Relaxed structures from a DFT study of these cases:
- a 2-atom Ru cluster on Ir(111)
- a single Ru adatom on Ir(111)
- a 3-atom Ru cluster on Ir(111)
- a 4-atom Ru cluster on Ir(111)
- a 5-atom Ru cluster on Ir(111)
- a 6-atom Ru cluster on Ir(111)

They can include metastable forms and reference structures, such as a clean host or a free molecule. Learned potentials proposed many of the starting structures, and made any amorphous part.

A slab (Ir64Ru3, net moment 7.1 μB), relaxed in r2SCAN+rVV10 with the first 32 atoms held:
67
Lattice="10.8442 0 0 5.4221 9.3913 0 0 0 25.1" pbc="T T F"
Ir 1.356 0.783 2
Ir 4.067 0.783 2
Ir 6.778 0.783 2
Ir 9.489 0.783 2
Ir 2.711 3.13 2
Ir 5.422 3.13 2
Ir 8.133 3.13 2
Ir 10.844 3.13 2
Ir 4.067 5.478 2
Ir 6.778 5.478 2
Ir 9.489 5.478 2
Ir 12.2 5.478 2
Ir 5.422 7.826 2
Ir 8.133 7.826 2
Ir 10.844 7.826 2
Ir 13.555 7.826 2
Ir 2.711 1.565 4.214
Ir 5.422 1.565 4.214
Ir 8.133 1.565 4.214
Ir 10.844 1.565 4.214
Ir 4.067 3.913 4.214
Ir 6.778 3.913 4.214
Ir 9.489 3.913 4.214
Ir 12.2 3.913 4.214
Ir 5.422 6.261 4.214
Ir 8.133 6.261 4.214
Ir 10.844 6.261 4.214
Ir 13.555 6.261 4.214
Ir 6.778 8.609 4.214
Ir 9.489 8.609 4.214
Ir 12.2 8.609 4.214
Ir 14.911 8.609 4.214
Ir 0.001 0 6.393
Ir 2.711 -0.001 6.393
Ir 6.778 2.348 6.394
Ir 4.058 2.355 6.402
Ir 9.497 2.355 6.401
Ir 12.2 2.356 6.402
Ir 5.412 4.699 6.402
Ir 8.144 4.7 6.401
Ir 10.846 4.696 6.394
Ir 13.554 4.696 6.394
Ir 6.778 7.044 6.393
Ir 9.495 7.04 6.403
Ir 12.2 7.042 6.394
Ir 14.904 7.04 6.402
Ir 10.846 9.381 6.402
Ir 13.554 9.381 6.401
Ir 12.199 5.478 8.539
Ir 1.356 0.776 8.567
Ir 4.066 0.782 8.569
Ir 6.778 0.799 8.574
Ir 9.49 0.782 8.568
Ir 2.725 3.08 8.619
Ir 5.436 3.122 8.574
Ir 8.119 3.122 8.574
Ir 10.831 3.081 8.618
Ir 4.117 5.492 8.619
Ir 6.778 5.48 8.569
Ir 9.44 5.491 8.619
Ir 5.428 7.829 8.568
Ir 8.127 7.83 8.568
Ir 10.81 7.862 8.619
Ir 13.591 7.862 8.618
Ru 10.898 4.729 10.62
Ru 13.505 4.73 10.621
Ru 12.202 6.976 10.622

A slab (Ir64Ru3, net moment 1.4 μB), relaxed in r2SCAN+rVV10 with the first 32 atoms held:
67
Lattice="10.8442 0 0 5.4221 9.3913 0 0 0 25.1" pbc="T T F"
Ir 1.356 0.783 2
Ir 4.067 0.783 2
Ir 6.778 0.783 2
Ir 9.489 0.783 2
Ir 2.711 3.13 2
Ir 5.422 3.13 2
Ir 8.133 3.13 2
Ir 10.844 3.13 2
Ir 4.067 5.478 2
Ir 6.778 5.478 2
Ir 9.489 5.478 2
Ir 12.2 5.478 2
Ir 5.422 7.826 2
Ir 8.133 7.826 2
Ir 10.844 7.826 2
Ir 13.555 7.826 2
Ir 2.711 1.565 4.214
Ir 5.422 1.565 4.214
Ir 8.133 1.565 4.214
Ir 10.844 1.565 4.214
Ir 4.067 3.913 4.214
Ir 6.778 3.913 4.214
Ir 9.489 3.913 4.214
Ir 12.2 3.913 4.214
Ir 5.422 6.261 4.214
Ir 8.133 6.261 4.214
Ir 10.844 6.261 4.214
Ir 13.555 6.261 4.214
Ir 6.778 8.609 4.214
Ir 9.489 8.609 4.214
Ir 12.2 8.609 4.214
Ir 14.911 8.609 4.214
Ir 2.711 0.005 6.4
Ir 1.361 2.346 6.405
Ir 4.061 2.346 6.405
Ir 6.772 2.352 6.384
Ir 9.495 2.352 6.384
Ir 2.711 4.686 6.419
Ir 5.418 4.69 6.393
Ir 8.133 4.699 6.392
Ir 10.848 4.69 6.393
Ir 4.065 7.026 6.404
Ir 12.201 7.026 6.405
Ir 6.785 7.05 6.393
Ir 9.482 7.05 6.393
Ir 5.426 9.385 6.392
Ir 10.841 9.385 6.392
Ir 13.555 9.375 6.388
Ir 1.272 0.8 8.621
Ir 4.15 0.8 8.621
Ir 6.787 0.781 8.557
Ir 9.479 0.781 8.557
Ir 2.711 3.064 8.636
Ir 5.468 3.14 8.567
Ir 8.133 3.132 8.565
Ir 10.799 3.14 8.567
Ir 4.17 5.53 8.63
Ir 6.797 5.489 8.566
Ir 9.469 5.489 8.566
Ir 12.097 5.531 8.63
Ir 5.427 7.838 8.563
Ir 8.133 7.834 8.592
Ir 10.839 7.838 8.563
Ir 13.555 7.834 8.579
Ru 13.555 4.801 10.449
Ru 2.711 1.29 10.578
Ru 2.709 3.089 11.95

A slab (Ir64Ru3, net moment 1.2 μB), relaxed in RPBE with the first 32 atoms held:
67
Lattice="10.9924 0 0 5.4962 9.5197 0 0 0 25.4431" pbc="T T F"
Ir 1.375 0.794 2.027
Ir 4.122 0.794 2.027
Ir 6.871 0.794 2.027
Ir 9.619 0.794 2.027
Ir 2.748 3.173 2.027
Ir 5.496 3.173 2.027
Ir 8.244 3.173 2.027
Ir 10.992 3.173 2.027
Ir 4.122 5.553 2.027
Ir 6.871 5.553 2.027
Ir 9.619 5.553 2.027
Ir 12.367 5.553 2.027
Ir 5.496 7.933 2.027
Ir 8.244 7.933 2.027
Ir 10.992 7.933 2.027
Ir 13.74 7.933 2.027
Ir 2.748 1.586 4.272
Ir 5.496 1.586 4.272
Ir 8.244 1.586 4.272
Ir 10.992 1.586 4.272
Ir 4.122 3.966 4.272
Ir 6.871 3.966 4.272
Ir 9.619 3.966 4.272
Ir 12.367 3.966 4.272
Ir 5.496 6.347 4.272
Ir 8.244 6.347 4.272
Ir 10.992 6.347 4.272
Ir 13.74 6.347 4.272
Ir 6.871 8.727 4.272
Ir 9.619 8.727 4.272
Ir 12.367 8.727 4.272
Ir 15.115 8.727 4.272
Ir 8.249 0.003 6.482
Ir 10.988 0.003 6.482
Ir 4.122 2.388 6.467
Ir 6.884 2.388 6.483
Ir 9.618 2.387 6.498
Ir 12.353 2.388 6.483
Ir 5.502 4.763 6.481
Ir 8.251 4.756 6.498
Ir 10.986 4.756 6.498
Ir 13.735 4.763 6.481
Ir 4.122 7.14 6.471
Ir 6.87 7.134 6.481
Ir 9.618 7.124 6.483
Ir 12.366 7.134 6.481
Ir 8.238 9.516 6.467
Ir 10.999 9.516 6.467
Ir 1.397 0.774 8.679
Ir 4.122 0.793 8.673
Ir 6.848 0.774 8.679
Ir 8.158 3.124 8.729
Ir 11.079 3.124 8.729
Ir 2.776 3.163 8.679
Ir 5.468 3.163 8.679
Ir 4.122 5.561 8.683
Ir 9.618 5.653 8.729
Ir 5.489 7.929 8.683
Ir 13.748 7.929 8.683
Ir 8.239 7.962 8.679
Ir 10.998 7.962 8.679
Ir 9.618 0.752 8.76
Ir 6.834 5.574 8.76
Ir 12.402 5.574 8.76
Ru 9.618 2.529 10.721
Ru 8.373 4.686 10.721
Ru 10.864 4.686 10.721

A slab (Ir64Ru3), relaxed in PBEsol with the first 32 atoms held:
67
Lattice="10.834 0 0 5.417 9.3825 0 0 0 25.0764" pbc="T T F"
Ir 1.355 0.782 1.998
Ir 4.063 0.782 1.998
Ir 6.772 0.782 1.998
Ir 9.48 0.782 1.998
Ir 2.708 3.127 1.998
Ir 5.417 3.127 1.998
Ir 8.125 3.127 1.998
Ir 10.834 3.127 1.998
Ir 4.063 5.473 1.998
Ir 6.772 5.473 1.998
Ir 9.48 5.473 1.998
Ir 12.188 5.473 1.998
Ir 5.417 7.819 1.998
Ir 8.125 7.819 1.998
Ir 10.834 7.819 1.998
Ir 13.542 7.819 1.998
Ir 2.708 1.564 4.21
Ir 5.417 1.564 4.21
Ir 8.125 1.564 4.21
Ir 10.834 1.564 4.21
Ir 4.063 3.909 4.21
Ir 6.772 3.909 4.21
Ir 9.48 3.909 4.21
Ir 12.189 3.909 4.21
Ir 5.417 6.255 4.21
Ir 8.125 6.255 4.21
Ir 10.834 6.255 4.21
Ir 13.542 6.255 4.21
Ir 6.772 8.601 4.21
Ir 9.48 8.601 4.21
Ir 12.188 8.601 4.21
Ir 14.897 8.601 4.21
Ir 8.13 0.002 6.393
Ir 10.83 0.002 6.393
Ir 4.063 2.353 6.379
Ir 6.781 2.351 6.392
Ir 9.48 2.352 6.406
Ir 12.178 2.351 6.392
Ir 5.421 4.694 6.393
Ir 8.131 4.688 6.406
Ir 10.829 4.688 6.406
Ir 13.539 4.694 6.393
Ir 4.063 7.037 6.384
Ir 6.771 7.032 6.393
Ir 9.48 7.026 6.392
Ir 12.189 7.032 6.393
Ir 8.119 9.379 6.379
Ir 10.84 9.379 6.379
Ir 9.48 0.744 8.635
Ir 1.375 0.764 8.56
Ir 4.063 0.782 8.551
Ir 6.75 0.764 8.56
Ir 2.734 3.118 8.56
Ir 5.391 3.118 8.56
Ir 8.041 3.079 8.594
Ir 10.919 3.079 8.594
Ir 4.063 5.482 8.562
Ir 6.739 5.492 8.635
Ir 12.221 5.492 8.635
Ir 9.48 5.571 8.594
Ir 5.41 7.814 8.562
Ir 8.121 7.846 8.56
Ir 10.839 7.846 8.56
Ir 13.55 7.814 8.562
Ru 9.48 2.492 10.553
Ru 8.253 4.618 10.553
Ru 10.707 4.618 10.552

A slab (Ir64Ru3, net moment 0.9 μB), relaxed in RPBE with the first 32 atoms held:
67
Lattice="10.9924 0 0 5.4962 9.5197 0 0 0 25.4431" pbc="T T F"
Ir 1.375 0.794 2.027
Ir 4.122 0.794 2.027
Ir 6.871 0.794 2.027
Ir 9.619 0.794 2.027
Ir 2.748 3.173 2.027
Ir 5.496 3.173 2.027
Ir 8.244 3.173 2.027
Ir 10.992 3.173 2.027
Ir 4.122 5.553 2.027
Ir 6.871 5.553 2.027
Ir 9.619 5.553 2.027
Ir 12.367 5.553 2.027
Ir 5.496 7.933 2.027
Ir 8.244 7.933 2.027
Ir 10.992 7.933 2.027
Ir 13.74 7.933 2.027
Ir 2.748 1.586 4.272
Ir 5.496 1.586 4.272
Ir 8.244 1.586 4.272
Ir 10.992 1.586 4.272
Ir 4.122 3.966 4.272
Ir 6.871 3.966 4.272
Ir 9.619 3.966 4.272
Ir 12.367 3.966 4.272
Ir 5.496 6.347 4.272
Ir 8.244 6.347 4.272
Ir 10.992 6.347 4.272
Ir 13.74 6.347 4.272
Ir 6.871 8.727 4.272
Ir 9.619 8.727 4.272
Ir 12.367 8.727 4.272
Ir 15.115 8.727 4.272
Ir 2.748 0.005 6.487
Ir 1.38 2.374 6.497
Ir 4.117 2.374 6.497
Ir 6.865 2.383 6.466
Ir 9.624 2.383 6.466
Ir 2.748 4.752 6.505
Ir 5.489 4.753 6.479
Ir 8.245 4.763 6.475
Ir 10.999 4.753 6.479
Ir 4.117 7.123 6.485
Ir 6.877 7.147 6.475
Ir 9.612 7.147 6.475
Ir 12.371 7.123 6.485
Ir 5.5 9.513 6.472
Ir 10.989 9.513 6.473
Ir 13.741 9.506 6.471
Ir 6.879 0.791 8.669
Ir 9.61 0.791 8.669
Ir 2.748 3.093 8.745
Ir 5.547 3.181 8.681
Ir 8.244 3.175 8.676
Ir 10.942 3.181 8.681
Ir 6.892 5.563 8.678
Ir 9.597 5.563 8.678
Ir 5.5 7.942 8.673
Ir 8.244 7.936 8.702
Ir 10.989 7.942 8.673
Ir 13.741 7.942 8.688
Ir 1.282 0.807 8.758
Ir 4.215 0.807 8.758
Ir 4.238 5.615 8.756
Ir 12.251 5.615 8.756
Ru 13.741 4.81 10.566
Ru 2.748 1.363 10.698
Ru 2.748 3.139 12.105

A slab (Ir64Ru3), relaxed in PBEsol with the first 32 atoms held:
67
Lattice="10.834 0 0 5.417 9.3825 0 0 0 25.0764" pbc="T T F"
Ir 1.355 0.782 1.998
Ir 4.063 0.782 1.998
Ir 6.772 0.782 1.998
Ir 9.48 0.782 1.998
Ir 2.708 3.127 1.998
Ir 5.417 3.127 1.998
Ir 8.125 3.127 1.998
Ir 10.834 3.127 1.998
Ir 4.063 5.473 1.998
Ir 6.772 5.473 1.998
Ir 9.48 5.473 1.998
Ir 12.188 5.473 1.998
Ir 5.417 7.819 1.998
Ir 8.125 7.819 1.998
Ir 10.834 7.819 1.998
Ir 13.542 7.819 1.998
Ir 2.708 1.564 4.21
Ir 5.417 1.564 4.21
Ir 8.125 1.564 4.21
Ir 10.834 1.564 4.21
Ir 4.063 3.909 4.21
Ir 6.772 3.909 4.21
Ir 9.48 3.909 4.21
Ir 12.189 3.909 4.21
Ir 5.417 6.255 4.21
Ir 8.125 6.255 4.21
Ir 10.834 6.255 4.21
Ir 13.542 6.255 4.21
Ir 6.772 8.601 4.21
Ir 9.48 8.601 4.21
Ir 12.188 8.601 4.21
Ir 14.897 8.601 4.21
Ir 2.709 0.005 6.399
Ir 1.358 2.339 6.406
Ir 4.059 2.339 6.406
Ir 6.767 2.348 6.379
Ir 9.484 2.348 6.379
Ir 2.709 4.686 6.414
Ir 5.412 4.684 6.389
Ir 8.126 4.693 6.387
Ir 10.839 4.684 6.389
Ir 4.058 7.022 6.395
Ir 6.778 7.043 6.388
Ir 9.473 7.043 6.388
Ir 12.193 7.022 6.395
Ir 5.419 9.375 6.381
Ir 10.833 9.375 6.381
Ir 13.543 9.37 6.383
Ir 6.78 0.779 8.548
Ir 9.471 0.779 8.548
Ir 1.266 0.793 8.626
Ir 4.151 0.793 8.626
Ir 2.708 3.058 8.611
Ir 5.464 3.135 8.561
Ir 8.126 3.129 8.554
Ir 10.787 3.135 8.561
Ir 4.173 5.528 8.626
Ir 6.792 5.482 8.557
Ir 9.46 5.482 8.557
Ir 12.079 5.528 8.626
Ir 5.421 7.827 8.552
Ir 8.126 7.824 8.582
Ir 10.831 7.827 8.552
Ir 13.543 7.823 8.566
Ru 13.544 4.754 10.422
Ru 2.71 1.344 10.535
Ru 2.713 3.092 11.894

A slab (Ir64Ru4), relaxed in r2SCAN+rVV10 with the first 32 atoms held:
68
Lattice="10.8442 0 0 5.4221 9.3913 0 0 0 25.1" pbc="T T F"
Ir 1.356 0.783 2
Ir 4.067 0.783 2
Ir 6.778 0.783 2
Ir 9.489 0.783 2
Ir 2.711 3.13 2
Ir 5.422 3.13 2
Ir 8.133 3.13 2
Ir 10.844 3.13 2
Ir 4.067 5.478 2
Ir 6.778 5.478 2
Ir 9.489 5.478 2
Ir 12.2 5.478 2
Ir 5.422 7.826 2
Ir 8.133 7.826 2
Ir 10.844 7.826 2
Ir 13.555 7.826 2
Ir 2.711 1.565 4.214
Ir 5.422 1.565 4.214
Ir 8.133 1.565 4.214
Ir 10.844 1.565 4.214
Ir 4.067 3.913 4.214
Ir 6.778 3.913 4.214
Ir 9.489 3.913 4.214
Ir 12.2 3.913 4.214
Ir 5.422 6.261 4.214
Ir 8.133 6.261 4.214
Ir 10.844 6.261 4.214
Ir 13.555 6.261 4.214
Ir 6.778 8.609 4.214
Ir 9.489 8.609 4.214
Ir 12.2 8.609 4.214
Ir 14.911 8.609 4.214
Ir 0.002 -0.001 6.39
Ir 2.712 0.003 6.411
Ir 5.417 0.002 6.402
Ir 8.123 0.003 6.398
Ir 4.071 2.342 6.391
Ir 1.356 2.35 6.387
Ir 6.765 2.356 6.416
Ir 9.481 2.356 6.398
Ir 2.715 4.694 6.366
Ir 5.43 4.695 6.391
Ir 8.131 4.7 6.401
Ir 10.845 4.698 6.414
Ir 4.065 7.043 6.388
Ir 6.776 7.042 6.41
Ir 9.49 7.044 6.402
Ir 12.199 7.042 6.415
Ir 2.674 3.137 8.509
Ir 4.043 5.507 8.509
Ir 1.331 0.766 8.577
Ir 4.06 0.771 8.632
Ir 6.789 0.768 8.576
Ir 9.486 0.784 8.568
Ir 5.468 3.104 8.631
Ir 8.152 3.129 8.576
Ir 10.833 3.124 8.64
Ir 6.785 5.49 8.632
Ir 9.46 5.484 8.581
Ir 8.131 7.828 8.579
Ir 10.825 7.848 8.581
Ir 13.555 7.838 8.642
Ir 5.425 7.855 8.577
Ir 12.149 5.507 8.652
Ru 3.809 2.676 10.66
Ru 12.598 3.86 10.695
Ru 5.01 4.756 10.661
Ru 13.801 5.944 10.694

A slab (Ir64Ru4, net moment 8 μB), relaxed in r2SCAN+rVV10 with the first 32 atoms held:
68
Lattice="10.8442 0 0 5.4221 9.3913 0 0 0 25.1" pbc="T T F"
Ir 1.356 0.783 2
Ir 4.067 0.783 2
Ir 6.778 0.783 2
Ir 9.489 0.783 2
Ir 2.711 3.13 2
Ir 5.422 3.13 2
Ir 8.133 3.13 2
Ir 10.844 3.13 2
Ir 4.067 5.478 2
Ir 6.778 5.478 2
Ir 9.489 5.478 2
Ir 12.2 5.478 2
Ir 5.422 7.826 2
Ir 8.133 7.826 2
Ir 10.844 7.826 2
Ir 13.555 7.826 2
Ir 2.711 1.565 4.214
Ir 5.422 1.565 4.214
Ir 8.133 1.565 4.214
Ir 10.844 1.565 4.214
Ir 4.067 3.913 4.214
Ir 6.778 3.913 4.214
Ir 9.489 3.913 4.214
Ir 12.2 3.913 4.214
Ir 5.422 6.261 4.214
Ir 8.133 6.261 4.214
Ir 10.844 6.261 4.214
Ir 13.555 6.261 4.214
Ir 6.778 8.609 4.214
Ir 9.489 8.609 4.214
Ir 12.2 8.609 4.214
Ir 14.911 8.609 4.214
Ir 2.703 0.004 6.391
Ir 5.413 0.009 6.398
Ir 8.142 0.008 6.404
Ir 10.843 0.004 6.403
Ir 4.059 2.344 6.407
Ir 6.785 2.348 6.399
Ir 9.492 2.346 6.404
Ir 12.195 2.347 6.402
Ir 2.709 4.689 6.394
Ir 5.425 4.694 6.392
Ir 8.137 4.689 6.399
Ir 10.842 4.683 6.404
Ir 4.071 7.048 6.394
Ir 9.476 7.047 6.398
Ir 12.196 7.045 6.391
Ir 6.777 7.052 6.407
Ir 9.433 0.732 8.624
Ir 1.37 0.774 8.552
Ir 4.113 0.804 8.624
Ir 6.759 0.776 8.574
Ir 5.433 3.135 8.57
Ir 8.108 3.144 8.631
Ir 2.756 3.176 8.615
Ir 10.86 3.204 8.624
Ir 4.068 5.478 8.566
Ir 6.779 5.467 8.57
Ir 9.484 5.497 8.574
Ir 12.203 5.504 8.569
Ir 5.406 7.764 8.615
Ir 8.138 7.774 8.624
Ir 10.851 7.822 8.576
Ir 13.534 7.809 8.569
Ru 2.708 0 10.623
Ru 0.071 0.053 10.642
Ru 9.658 2.249 10.608
Ru 1.347 2.261 10.641

A slab (Ir64Ru4, net moment 3.1 μB), relaxed in r2SCAN+rVV10 with the first 32 atoms held:
68
Lattice="10.8442 0 0 5.4221 9.3913 0 0 0 25.1" pbc="T T F"
Ir 1.356 0.783 2
Ir 4.067 0.783 2
Ir 6.778 0.783 2
Ir 9.489 0.783 2
Ir 2.711 3.13 2
Ir 5.422 3.13 2
Ir 8.133 3.13 2
Ir 10.844 3.13 2
Ir 4.067 5.478 2
Ir 6.778 5.478 2
Ir 9.489 5.478 2
Ir 12.2 5.478 2
Ir 5.422 7.826 2
Ir 8.133 7.826 2
Ir 10.844 7.826 2
Ir 13.555 7.826 2
Ir 2.711 1.565 4.214
Ir 5.422 1.565 4.214
Ir 8.133 1.565 4.214
Ir 10.844 1.565 4.214
Ir 4.067 3.913 4.214
Ir 6.778 3.913 4.214
Ir 9.489 3.913 4.214
Ir 12.2 3.913 4.214
Ir 5.422 6.261 4.214
Ir 8.133 6.261 4.214
Ir 10.844 6.261 4.214
Ir 13.555 6.261 4.214
Ir 6.778 8.609 4.214
Ir 9.489 8.609 4.214
Ir 12.2 8.609 4.214
Ir 14.911 8.609 4.214
Ir 4.066 2.348 6.395
Ir 6.788 2.355 6.405
Ir 9.488 2.362 6.398
Ir 12.189 2.354 6.405
Ir 5.433 4.701 6.405
Ir 8.135 4.697 6.392
Ir 10.842 4.697 6.391
Ir 13.544 4.701 6.405
Ir 6.789 7.036 6.398
Ir 9.488 7.041 6.391
Ir 12.187 7.036 6.399
Ir 14.91 7.045 6.393
Ir 8.134 9.379 6.405
Ir 10.843 9.379 6.405
Ir 13.557 9.39 6.393
Ir 16.264 9.39 6.394
Ir 9.488 5.478 8.529
Ir 1.352 0.781 8.57
Ir 4.067 0.801 8.576
Ir 6.78 0.781 8.57
Ir 9.489 0.776 8.567
Ir 2.727 3.121 8.576
Ir 5.407 3.122 8.575
Ir 8.116 3.063 8.633
Ir 10.862 3.064 8.63
Ir 4.066 5.481 8.57
Ir 6.711 5.497 8.633
Ir 12.265 5.496 8.632
Ir 5.417 7.829 8.567
Ir 13.559 7.828 8.567
Ir 8.084 7.875 8.63
Ir 10.892 7.874 8.632
Ru 8.158 4.711 10.55
Ru 10.817 4.708 10.548
Ru 9.486 7.013 10.548
Ru 9.481 5.476 12.361

A slab (Ir64Ru4, net moment 0.1 μB), relaxed in RPBE with the first 32 atoms held:
68
Lattice="10.9924 0 0 5.4962 9.5197 0 0 0 25.4431" pbc="T T F"
Ir 1.375 0.794 2.027
Ir 4.122 0.794 2.027
Ir 6.871 0.794 2.027
Ir 9.619 0.794 2.027
Ir 2.748 3.173 2.027
Ir 5.496 3.173 2.027
Ir 8.244 3.173 2.027
Ir 10.992 3.173 2.027
Ir 4.122 5.553 2.027
Ir 6.871 5.553 2.027
Ir 9.619 5.553 2.027
Ir 12.367 5.553 2.027
Ir 5.496 7.933 2.027
Ir 8.244 7.933 2.027
Ir 10.992 7.933 2.027
Ir 13.74 7.933 2.027
Ir 2.748 1.586 4.272
Ir 5.496 1.586 4.272
Ir 8.244 1.586 4.272
Ir 10.992 1.586 4.272
Ir 4.122 3.966 4.272
Ir 6.871 3.966 4.272
Ir 9.619 3.966 4.272
Ir 12.367 3.966 4.272
Ir 5.496 6.347 4.272
Ir 8.244 6.347 4.272
Ir 10.992 6.347 4.272
Ir 13.74 6.347 4.272
Ir 6.871 8.727 4.272
Ir 9.619 8.727 4.272
Ir 12.367 8.727 4.272
Ir 15.115 8.727 4.272
Ir 0.001 -0.001 6.47
Ir 2.751 0.003 6.494
Ir 5.491 0 6.483
Ir 8.233 0 6.481
Ir 1.377 2.381 6.472
Ir 4.127 2.374 6.477
Ir 6.855 2.389 6.5
Ir 9.613 2.389 6.481
Ir 2.756 4.755 6.458
Ir 5.503 4.759 6.477
Ir 8.241 4.763 6.483
Ir 10.997 4.764 6.503
Ir 4.123 7.136 6.472
Ir 6.869 7.136 6.494
Ir 9.618 7.139 6.483
Ir 12.365 7.134 6.503
Ir 2.704 3.171 8.625
Ir 4.101 5.592 8.625
Ir 1.348 0.774 8.688
Ir 4.118 0.778 8.747
Ir 6.882 0.78 8.685
Ir 9.616 0.795 8.678
Ir 8.261 3.17 8.685
Ir 6.881 5.564 8.747
Ir 9.589 5.561 8.692
Ir 8.241 7.935 8.69
Ir 5.499 7.965 8.688
Ir 10.971 7.955 8.692
Ir 5.54 3.148 8.758
Ir 10.976 3.168 8.752
Ir 12.322 5.579 8.776
Ir 13.738 7.95 8.751
Ru 3.849 2.723 10.812
Ru 5.062 4.823 10.812
Ru 12.795 3.903 10.852
Ru 14.009 6.006 10.852

A slab (Ir64Ru4, net moment 0.2 μB), relaxed in PBEsol with the first 32 atoms held:
68
Lattice="10.834 0 0 5.417 9.3825 0 0 0 25.0764" pbc="T T F"
Ir 1.355 0.782 1.998
Ir 4.063 0.782 1.998
Ir 6.772 0.782 1.998
Ir 9.48 0.782 1.998
Ir 2.708 3.127 1.998
Ir 5.417 3.127 1.998
Ir 8.125 3.127 1.998
Ir 10.834 3.127 1.998
Ir 4.063 5.473 1.998
Ir 6.772 5.473 1.998
Ir 9.48 5.473 1.998
Ir 12.188 5.473 1.998
Ir 5.417 7.819 1.998
Ir 8.125 7.819 1.998
Ir 10.834 7.819 1.998
Ir 13.542 7.819 1.998
Ir 2.708 1.564 4.21
Ir 5.417 1.564 4.21
Ir 8.125 1.564 4.21
Ir 10.834 1.564 4.21
Ir 4.063 3.909 4.21
Ir 6.772 3.909 4.21
Ir 9.48 3.909 4.21
Ir 12.189 3.909 4.21
Ir 5.417 6.255 4.21
Ir 8.125 6.255 4.21
Ir 10.834 6.255 4.21
Ir 13.542 6.255 4.21
Ir 6.772 8.601 4.21
Ir 9.48 8.601 4.21
Ir 12.188 8.601 4.21
Ir 14.897 8.601 4.21
Ir 0.001 -0.001 6.385
Ir 2.71 0.002 6.408
Ir 5.412 0 6.396
Ir 8.116 0 6.394
Ir 1.354 2.343 6.381
Ir 4.07 2.338 6.385
Ir 6.761 2.351 6.409
Ir 9.475 2.354 6.394
Ir 2.713 4.689 6.364
Ir 5.427 4.689 6.384
Ir 8.123 4.695 6.396
Ir 10.835 4.694 6.412
Ir 4.064 7.039 6.381
Ir 6.77 7.034 6.408
Ir 9.479 7.037 6.398
Ir 12.187 7.035 6.412
Ir 2.668 3.131 8.488
Ir 4.039 5.507 8.488
Ir 1.332 0.767 8.574
Ir 4.058 0.771 8.629
Ir 6.782 0.769 8.566
Ir 9.477 0.784 8.559
Ir 5.462 3.102 8.627
Ir 8.142 3.124 8.566
Ir 10.823 3.124 8.633
Ir 6.778 5.483 8.629
Ir 9.452 5.48 8.573
Ir 12.144 5.499 8.646
Ir 5.418 7.846 8.574
Ir 8.122 7.821 8.571
Ir 10.814 7.839 8.573
Ir 13.54 7.83 8.633
Ru 3.793 2.681 10.634
Ru 4.991 4.756 10.633
Ru 12.61 3.844 10.675
Ru 13.81 5.922 10.675

A slab (Ir64Ru4, net moment 0.4 μB), relaxed in RPBE with the first 32 atoms held:
68
Lattice="10.9924 0 0 5.4962 9.5197 0 0 0 25.4431" pbc="T T F"
Ir 1.375 0.794 2.027
Ir 4.122 0.794 2.027
Ir 6.871 0.794 2.027
Ir 9.619 0.794 2.027
Ir 2.748 3.173 2.027
Ir 5.496 3.173 2.027
Ir 8.244 3.173 2.027
Ir 10.992 3.173 2.027
Ir 4.122 5.553 2.027
Ir 6.871 5.553 2.027
Ir 9.619 5.553 2.027
Ir 12.367 5.553 2.027
Ir 5.496 7.933 2.027
Ir 8.244 7.933 2.027
Ir 10.992 7.933 2.027
Ir 13.74 7.933 2.027
Ir 2.748 1.586 4.272
Ir 5.496 1.586 4.272
Ir 8.244 1.586 4.272
Ir 10.992 1.586 4.272
Ir 4.122 3.966 4.272
Ir 6.871 3.966 4.272
Ir 9.619 3.966 4.272
Ir 12.367 3.966 4.272
Ir 5.496 6.347 4.272
Ir 8.244 6.347 4.272
Ir 10.992 6.347 4.272
Ir 13.74 6.347 4.272
Ir 6.871 8.727 4.272
Ir 9.619 8.727 4.272
Ir 12.367 8.727 4.272
Ir 15.115 8.727 4.272
Ir -0.001 -0.001 6.477
Ir 8.246 -0.001 6.477
Ir 4.122 2.38 6.476
Ir 6.884 2.389 6.493
Ir 9.618 2.395 6.484
Ir 12.353 2.389 6.493
Ir 5.511 4.767 6.493
Ir 8.248 4.762 6.475
Ir 10.99 4.762 6.475
Ir 13.726 4.767 6.493
Ir 4.122 7.142 6.477
Ir 6.883 7.132 6.484
Ir 9.618 7.136 6.476
Ir 12.354 7.132 6.484
Ir 8.246 9.503 6.494
Ir 10.991 9.503 6.493
Ir 9.619 5.553 8.647
Ir 1.37 0.791 8.683
Ir 4.122 0.814 8.689
Ir 6.874 0.791 8.683
Ir 9.618 0.786 8.679
Ir 2.766 3.163 8.689
Ir 5.479 3.163 8.689
Ir 4.122 5.557 8.683
Ir 5.49 7.936 8.678
Ir 13.746 7.936 8.678
Ir 8.224 3.104 8.752
Ir 11.013 3.104 8.752
Ir 6.8 5.57 8.752
Ir 12.437 5.57 8.752
Ir 8.195 7.985 8.752
Ir 11.042 7.985 8.752
Ru 8.265 4.772 10.677
Ru 10.972 4.771 10.677
Ru 9.618 7.116 10.677
Ru 9.617 5.553 12.498
